Relaxed structures: Fm-3m TiC(100) on Fm-3m K2SnCl6(100)

5 cells of TiC(100) on 1 of K2SnCl6(100), with [031] along [011]; the film is strained by +2.1% and +2.1% in the plane and −0.8% along its normal. The learned potential PET-MAD placed the film on the substrate, for up to three pairs of terminations. DFT then relaxed up to 6 Å on each side of the interface, with the rest of the substrate held and the rest of the film rigid, and the same atoms of each slab alone.

The interface (30 C, 24 Cl, 8 K, 4 Sn and 30 Ti atoms), relaxed in r2SCAN+rVV10:
96
Lattice="6.9867 0 0 0 6.9867 0 0 0 48" pbc="T T F"
Cl 3.451 3.485 7.41
K 3.434 0.003 7.994
Cl 1.774 1.766 9.942
Cl 5.215 1.758 9.88
Sn 3.499 3.489 9.865
Cl 1.776 5.216 9.937
Cl 5.213 5.22 9.876
Cl 3.533 3.496 12.313
K 0.007 3.494 12.358
Cl 6.978 6.986 12.422
K 3.5 6.986 12.452
Sn 0 0 14.864
Cl 1.723 1.723 14.864
Cl 5.264 1.723 14.864
Cl 1.723 5.264 14.864
Cl 5.264 5.264 14.864
Cl 0 0 17.3
K 3.493 0 17.334
K 0 3.493 17.334
Cl 3.493 3.493 17.367
Cl 1.77 1.77 19.804
Cl 5.216 1.77 19.804
Sn 3.493 3.493 19.804
Cl 1.77 5.216 19.804
Cl 5.216 5.216 19.804
Cl 3.559 3.513 22.239
K 6.94 3.484 22.216
Cl 6.705 6.904 22.335
K 3.448 6.969 22.298
Cl 1.69 1.719 24.452
Cl 1.688 5.254 24.571
Sn 6.957 6.986 24.756
Cl 5.275 1.747 24.898
Cl 5.263 5.28 25.056
K 0.268 3.436 26.683
Cl 0.455 0.133 27.184
Ti 0.113 0.046 29.924
C 5.001 0.75 29.907
C 0.817 2.168 29.893
C 3.611 3.541 29.903
C 6.407 4.922 29.888
C 2.229 6.328 29.919
Ti 2.924 1.447 29.985
Ti 5.704 2.849 30.009
Ti 1.521 4.236 30.017
Ti 4.299 5.634 29.983
C 0.118 0.048 32.026
Ti 5.016 0.741 32.048
C 2.91 1.446 32.036
C 5.707 2.842 32.043
C 1.516 4.241 32.046
C 4.315 5.636 32.037
Ti 2.208 6.341 32.048
Ti 0.818 2.135 32.051
Ti 3.613 3.541 32.063
Ti 6.404 4.948 32.052
Ti 0.118 0.048 34.184
C 5.008 0.746 34.177
Ti 2.915 1.443 34.186
C 0.815 2.143 34.175
Ti 5.71 2.842 34.189
C 3.612 3.541 34.176
Ti 1.513 4.24 34.189
C 6.408 4.939 34.175
Ti 4.308 5.639 34.186
C 2.215 6.337 34.178
C 0.12 0.046 36.331
Ti 5.008 0.747 36.325
C 2.914 1.444 36.331
Ti 0.816 2.145 36.325
C 5.709 2.841 36.331
Ti 3.61 3.542 36.325
C 1.517 4.238 36.331
Ti 6.405 4.939 36.325
C 4.312 5.636 36.331
Ti 2.213 6.337 36.325
Ti 0.117 0.048 38.454
C 5.008 0.745 38.466
Ti 2.912 1.446 38.454
C 0.816 2.142 38.466
Ti 5.707 2.843 38.454
C 3.611 3.54 38.466
Ti 1.515 4.24 38.454
C 6.405 4.937 38.466
Ti 4.309 5.638 38.454
C 2.213 6.334 38.466
Ti 5.008 0.745 40.52
Ti 0.816 2.143 40.52
Ti 3.611 3.54 40.52
Ti 6.406 4.937 40.52
Ti 2.214 6.335 40.52
C 0.118 0.048 40.613
C 2.912 1.445 40.613
C 5.707 2.842 40.613
C 1.515 4.239 40.613
C 4.31 5.637 40.613

The strained slab of Fm-3m TiC(100) alone (30 C and 30 Ti atoms), relaxed in r2SCAN+rVV10:
60
Lattice="6.9867 0 0 0 6.9867 0 0 0 24" pbc="T T F"
C 5.014 0.742 6.645
C 0.822 2.139 6.645
C 3.617 3.536 6.645
C 6.412 4.934 6.645
C 2.22 6.331 6.645
Ti 0.124 0.043 6.73
Ti 2.918 1.44 6.73
Ti 5.713 2.838 6.73
Ti 1.521 4.235 6.73
Ti 4.316 5.632 6.73
C 0.124 0.043 8.782
Ti 5.014 0.742 8.798
C 2.919 1.44 8.782
Ti 0.822 2.139 8.798
C 5.713 2.838 8.782
Ti 3.617 3.537 8.798
C 1.521 4.235 8.782
Ti 6.412 4.934 8.798
C 4.316 5.632 8.782
Ti 2.22 6.331 8.798
Ti 0.124 0.043 10.932
C 5.015 0.742 10.92
Ti 2.919 1.441 10.932
C 0.823 2.139 10.92
Ti 5.713 2.838 10.932
C 3.617 3.536 10.92
Ti 1.521 4.235 10.932
C 6.412 4.934 10.92
Ti 4.316 5.633 10.932
C 2.22 6.331 10.92
C 0.126 0.042 13.076
Ti 5.014 0.743 13.069
C 2.921 1.439 13.076
Ti 0.822 2.14 13.069
C 5.715 2.836 13.076
Ti 3.617 3.537 13.069
C 1.523 4.234 13.076
Ti 6.411 4.935 13.069
C 4.318 5.631 13.076
Ti 2.219 6.332 13.069
Ti 0.124 0.044 15.198
C 5.014 0.74 15.21
Ti 2.918 1.441 15.198
C 0.822 2.138 15.21
Ti 5.713 2.838 15.198
C 3.617 3.535 15.21
Ti 1.521 4.236 15.198
C 6.412 4.933 15.21
Ti 4.316 5.633 15.198
C 2.22 6.33 15.21
Ti 5.014 0.741 17.265
Ti 0.823 2.138 17.265
Ti 3.617 3.535 17.265
Ti 6.412 4.933 17.265
Ti 2.22 6.33 17.265
C 0.124 0.043 17.358
C 2.919 1.44 17.358
C 5.713 2.838 17.358
C 1.521 4.235 17.358
C 4.316 5.632 17.358
